Relaxed structures: I-42d CuAlSe2(110) on I-42d ZnGeAs2(110)

1 cell of CuAlSe2(110) on 1 of ZnGeAs2(110), with [1-11] along [1-11]; the film is strained by +1.4% and +1.4% in the plane and −1.0% along its normal. The learned potential PET-MAD placed the film on the substrate, for up to three pairs of terminations. DFT then relaxed up to 6 Å on each side of the interface, with the rest of the substrate held and the rest of the film rigid, and the same atoms of each slab alone.

The interface (12 Al, 24 As, 12 Cu, 12 Ge, 24 Se and 12 Zn atoms), relaxed in r2SCAN+rVV10:
96
Lattice="6.8673 0 0 -2.2105 6.5018 0 0 0 60.48" pbc="T T F"
As 1.345 3.976 7.178
As 5.852 0.654 7.411
Zn -0.749 3.065 7.95
Ge 1.511 6.154 7.974
Zn 2.263 3.311 9.399
As 2.325 0.848 9.524
As 4.605 4.05 9.549
Ge -2.172 6.493 9.508
As 5.754 0.795 11.532
Ge 5.752 3.236 11.536
As 1.192 4.051 11.512
Zn 1.238 6.501 11.546
Zn 0 0 13.53
As 2.3 0.815 13.533
Ge 2.328 3.251 13.53
As 4.626 4.062 13.528
Ge 3.434 0 15.53
As 5.731 0.811 15.532
Zn -1.105 3.251 15.53
As 1.195 4.066 15.527
Ge 0 0 17.529
As 2.297 0.811 17.526
Zn 2.328 3.251 17.529
As 4.629 4.066 17.531
Zn 3.434 0 19.528
As 5.734 0.815 19.526
Ge -1.105 3.251 19.528
As 1.192 4.062 19.531
Zn 0 0 21.528
As 2.3 0.815 21.53
Ge 2.328 3.251 21.528
As 4.626 4.062 21.525
Ge 3.434 0 23.527
As 5.731 0.811 23.53
Zn -1.105 3.251 23.527
As 1.195 4.066 23.524
Ge 0.001 0.006 25.524
As 2.296 0.819 25.513
Zn 2.338 3.26 25.524
As 4.638 4.073 25.529
Zn 3.425 0.017 27.512
As 5.724 0.831 27.512
Ge -1.101 3.269 27.536
As 1.199 4.08 27.526
Ge 2.417 3.219 29.449
Zn -2.134 6.478 29.426
As 2.348 0.81 29.54
As 4.709 4.042 29.589
Cu -1.006 3.222 31.447
Se 1.288 4.027 31.498
Al 1.298 6.47 31.485
Se 5.803 0.772 31.555
Cu 2.443 3.185 33.431
Se 2.396 0.75 33.478
Se 4.738 4.013 33.466
Al -2.08 6.427 33.474
Se 5.841 0.768 35.408
Al -0.984 3.186 35.411
Se 1.293 3.998 35.408
Cu 1.355 6.424 35.421
Se 2.411 0.771 37.366
Al 2.447 3.187 37.359
Se 4.723 4 37.355
Cu -2.082 6.432 37.358
Se 5.828 0.748 39.317
Cu -0.98 3.179 39.309
Se 1.305 4.021 39.306
Al 1.342 6.437 39.312
Se 2.395 0.749 41.258
Cu 2.457 3.181 41.26
Se 4.74 4.022 41.269
Al -2.092 6.438 41.262
Se 5.844 0.77 43.209
Al -0.987 3.186 43.214
Se 1.29 3.999 43.22
Cu 1.349 6.43 43.211
Se 2.411 0.771 45.171
Al 2.447 3.187 45.164
Se 4.723 4 45.161
Cu -2.082 6.432 45.163
Se 5.828 0.748 47.122
Cu -0.98 3.179 47.114
Se 1.305 4.021 47.111
Al 1.342 6.437 47.117
Se 2.352 0.772 49.041
Se 4.744 4.02 49.052
Al -2.131 6.431 49.08
Cu 2.452 3.211 49.16
Se 5.769 0.793 50.977
Al -0.944 3.21 51.015
Se 1.267 4.153 51.044
Cu 3.325 0.251 51.197
Al 2.763 2.779 52.275
Cu -1.689 6.262 52.355
Se 4.739 3.944 52.93
Se 2.394 0.764 53.315

The strained slab of I-42d CuAlSe2(110) alone (12 Al, 12 Cu and 24 Se atoms), relaxed in r2SCAN+rVV10:
48
Lattice="6.8673 0 0 -2.2105 6.5018 0 0 0 35.84" pbc="T T F"
Se 1.273 4.018 6.847
Se 5.837 0.69 7.222
Cu -0.603 2.998 7.803
Al 1.65 6.032 7.888
Cu 2.22 3.523 8.959
Se 2.369 0.914 9.111
Al -2.049 6.474 9.139
Se 4.662 4.057 9.182
Cu 1.344 6.47 10.988
Se 5.847 0.779 11.1
Al -1.026 3.191 11.076
Se 1.245 4.033 11.117
Se 2.411 0.781 13.044
Al 2.447 3.197 13.037
Se 4.723 4.01 13.033
Cu -2.082 6.442 13.036
Se 5.828 0.758 14.995
Cu -0.98 3.189 14.987
Se 1.304 4.03 14.984
Al 1.342 6.447 14.99
Se 2.395 0.759 16.936
Cu 2.457 3.191 16.938
Se 4.739 4.032 16.947
Al -2.092 6.447 16.94
Se 5.843 0.779 18.887
Al -0.987 3.196 18.892
Se 1.29 4.009 18.897
Cu 1.349 6.44 18.889
Se 2.411 0.781 20.849
Al 2.447 3.197 20.842
Se 4.723 4.01 20.838
Cu -2.082 6.442 20.841
Se 5.828 0.758 22.8
Cu -0.98 3.189 22.792
Se 1.304 4.03 22.789
Al 1.342 6.447 22.795
Se 2.352 0.782 24.719
Se 4.744 4.03 24.73
Cu 2.452 3.221 24.838
Al -2.131 6.441 24.758
Se 5.769 0.803 26.655
Al -0.944 3.22 26.693
Se 1.267 4.162 26.722
Cu 3.325 0.261 26.875
Al 2.763 2.789 27.953
Cu -1.689 6.272 28.033
Se 4.739 3.954 28.608
Se 2.393 0.774 28.993
